Relaxed crystal structures

BiMnO3 (Pnma), relaxed in r2SCAN+U:
{"group": "Pnma", "cell": {"a": 5.671, "b": 7.669, "c": 5.569}, "sites": [["Bi", "4c", 0.0389, 0.25, 0.4972], ["Mn", "4a", 0, 0, 0], ["O", "4c", 0.4715, 0.25, 0.6014], ["O", "8d", 0.2116, 0.5457, 0.6713]]}

ErMnO3 (Pnma), relaxed in r2SCAN+U:
{"group": "Pnma", "cell": {"a": 5.8, "b": 7.338, "c": 5.226}, "sites": [["Er", "4c", 0.0853, 0.25, 0.4809], ["Mn", "4a", 0, 0, 0], ["O", "4c", 0.4568, 0.25, 0.6209], ["O", "8d", 0.1719, 0.5568, 0.699]]}
